Relaxed crystal structures

GeSi5C6 (P-4m2), relaxed in r2SCAN+rVV10:
{"group": "P-4m2", "cell": {"a": 3.102, "c": 13.155}, "sites": [["Ge", "1a", 0, 0, 0], ["Si", "2f", 0.5, 0.5, 0.171], ["Si", "2e", 0, 0, 0.3355], ["Si", "1c", 0.5, 0.5, 0.5], ["C", "2g", 0, 0.5, 0.09], ["C", "2g", 0, 0.5, 0.4177], ["C", "2g", 0, 0.5, 0.7468]]}

TiSi9C10 (P-4m2), relaxed in r2SCAN+rVV10:
{"group": "P-4m2", "cell": {"a": 3.097, "c": 22.051}, "sites": [["Ti", "1a", 0, 0, 0], ["Si", "2f", 0.5, 0.5, 0.1063], ["Si", "2e", 0, 0, 0.2052], ["Si", "2f", 0.5, 0.5, 0.3034], ["Si", "2e", 0, 0, 0.4017], ["Si", "1c", 0.5, 0.5, 0.5], ["C", "2g", 0, 0.5, 0.0581], ["C", "2g", 0, 0.5, 0.8439], ["C", "2g", 0, 0.5, 0.2543], ["C", "2g", 0, 0.5, 0.6474], ["C", "2g", 0, 0.5, 0.4509]]}
